Relaxed structures from a DFT study of the aqueous cleavage of the Si-N bond of SiF3-N(SiH3)2 (a cluster model of silicon nitride) by F⁻ with NH4⁺; 3 further explicit waters, its parts already together

They can include metastable forms and fragments. Learned potentials proposed many of the starting structures.

The reactants' complex (4 F, 16 H, 2 N, 3 O and 3 Si atoms, singlet), relaxed in B3LYP-D4 in a continuum of water:
28
pbc="F F F"
F 0.815 0.593 -1.103
Si -0.312 -0.341 -1.726
F -0.338 0.111 -3.26
F 0.256 -1.826 -1.742
N -1.841 -0.195 -1.055
Si -2.614 -1.395 -0.009
Si -2.809 1.258 -1.363
F 2.826 -0.867 1.119
N 2.462 1.717 1.135
O 0.251 -1.116 1.197
O -0.336 1.506 1.713
O 3.414 -1.8 -1.248
H -4.036 -1.444 -0.432
H -2.57 -0.985 1.41
H -1.982 -2.714 -0.204
H -3.786 1.014 -2.449
H -3.531 1.59 -0.114
H -1.885 2.349 -1.747
H 2.691 0.674 1.114
H 1.453 1.819 1.377
H 3.038 2.197 1.834
H 2.638 2.136 0.216
H 1.25 -1.083 1.188
H 0.02 -1.783 1.859
H -0.596 1.629 2.637
H -0.233 0.527 1.599
H 2.573 -2.125 -1.601
H 3.184 -1.447 -0.346

The products' complex (4 F, 16 H, 2 N, 3 O and 3 Si atoms, singlet), relaxed in B3LYP-D4 in a continuum of water:
28
pbc="F F F"
F -1.046 0.051 2.406
Si 0.519 -0.574 2.693
F 1.109 0.95 2.55
F 2.07 -1.14 3.038
N -1.156 1.673 -0.057
Si -2.635 2.465 -0.523
Si 0.45 2.087 -0.596
F 0.02 -1.056 4.175
N 2.463 -1.864 -0.515
O -1.32 -1.134 -0.692
O 0.617 -1.553 -2.615
O 0.437 -1.575 1.375
H -2.872 3.741 0.203
H -3.774 1.556 -0.244
H -2.557 2.757 -1.974
H 0.331 2.548 -2
H 1.072 3.171 0.208
H 1.325 0.895 -0.532
H 3.139 -1.093 -0.479
H 1.802 -1.793 0.295
H 1.892 -1.796 -1.391
H 2.967 -2.756 -0.487
H -1.381 -0.153 -0.588
H -2.235 -1.45 -0.749
H -0.159 -1.454 -2.014
H -1.18 1.299 0.902
H -0.326 -1.466 0.761
H 0.425 -2.336 -3.153

An intermediate (4 F, 16 H, 2 N, 3 O and 3 Si atoms, singlet), relaxed in B3LYP-D4 in a continuum of water:
28
pbc="F F F"
F 2.685 2.128 -0.329
Si 1.415 1.117 -0.161
F -0.01 1.825 0.23
F 1.03 1.358 -1.817
N 1.581 -0.593 -0.373
Si 1.14 -1.325 -1.904
Si 2.229 -1.567 0.932
F 1.761 1.007 1.522
N -0.64 0.589 2.969
O -3.135 0.548 -0.76
O -1.919 -1.005 1.106
O -1.572 1.851 -2.607
H 1.23 -2.796 -1.734
H -0.255 -1.009 -2.291
H 2.05 -0.946 -3.012
H 1.303 -1.675 2.085
H 3.539 -1.064 1.409
H 2.444 -2.936 0.403
H -1.135 -0.019 2.262
H -1.169 1.456 3.113
H -0.561 0.093 3.864
H 0.303 0.819 2.613
H -3.811 0.064 -1.258
H -2.574 0.988 -1.447
H -2.324 -0.462 0.38
H -1.304 -1.609 0.663
H -0.638 1.692 -2.363
H -1.665 1.471 -3.494

An intermediate (4 F, 16 H, 2 N, 3 O and 3 Si atoms, singlet), relaxed in B3LYP-D4 in a continuum of water:
28
pbc="F F F"
F -0.962 1.451 2.138
Si -0.59 0.13 1.164
F -0.112 1.168 -0.13
F -0.945 -0.983 2.389
N -2.229 -0.075 0.417
Si -2.665 0.898 -0.941
Si -3.352 -1.147 1.175
F 1.039 0.149 1.705
N 2.095 1.475 -1.73
O 2.497 -1.734 -0.708
O 3.443 0.511 0.554
O 0.018 -1.374 0.085
H -2.552 2.361 -0.694
H -4.09 0.638 -1.281
H -1.88 0.591 -2.169
H -3.721 -0.757 2.563
H -2.89 -2.56 1.215
H -4.618 -1.144 0.392
H 2.162 0.811 -2.509
H 2.821 1.257 -1.017
H 2.216 2.429 -2.085
H 1.173 1.38 -1.26
H 3.04 -1.05 -0.253
H 2.827 -2.587 -0.385
H 4.198 0.698 1.13
H 2.645 0.493 1.126
H 0.98 -1.479 -0.206
H -0.549 -1.549 -0.682

An intermediate (4 F, 16 H, 2 N, 3 O and 3 Si atoms, singlet), relaxed in B3LYP-D4 in a continuum of water:
28
pbc="F F F"
F -0.677 -1.158 -1.343
Si 0.359 0.151 -1.22
F 1.297 1.527 -0.948
F 0.189 0.523 -2.847
N -1.268 1.299 -0.878
Si -2.275 0.816 0.551
Si -0.9 3.074 -0.898
F 1.716 -0.803 -1.468
N 1.441 -3.729 -0.556
O 1.851 1.424 2.116
O 0.375 -2.473 1.546
O 0.397 -0.131 0.583
H -1.704 1.479 1.739
H -3.627 1.362 0.287
H -2.352 -0.645 0.693
H -0.117 3.412 0.303
H -2.217 3.754 -0.817
H -0.242 3.435 -2.164
H 0.758 -3.041 0.782
H 2.288 -4.286 -0.423
H 1.69 -2.915 -1.126
H 0.794 -4.298 -1.107
H 1.508 2.329 2.042
H 1.751 1.196 3.054
H -0.533 -2.785 1.68
H 0.366 -1.091 0.973
H -1.846 1.118 -1.712
H 0.978 0.455 1.159

An intermediate (4 F, 16 H, 2 N, 3 O and 3 Si atoms, singlet), relaxed in B3LYP-D4 in a continuum of water:
28
pbc="F F F"
F -2.33 0.298 -2.011
Si -1.564 1.02 -0.673
F -2.878 2.026 -0.354
F -0.891 2.202 -1.701
N 0.086 -0.1 -1.153
Si -0.306 -1.633 -2.005
Si 1.386 0.858 -1.954
F -0.654 1.652 0.627
N -0.671 -1.246 2.453
O 1.802 -0.717 1.22
O 1.753 1.929 1.878
O -2.105 -0.244 0.388
H -1.479 -2.293 -1.407
H -0.5 -1.336 -3.439
H 0.875 -2.516 -1.851
H 0.978 1.206 -3.327
H 1.751 2.025 -1.134
H 2.562 -0.046 -2.04
H -0.789 -0.675 3.296
H -0.92 -2.216 2.67
H -1.287 -0.873 1.672
H 0.319 -1.193 2.131
H 2.663 -1.158 1.178
H 0.51 -0.38 -0.249
H 1.593 2.09 2.821
H 0.867 1.953 1.461
H -2.746 -0.844 -0.014
H 1.972 0.21 1.516
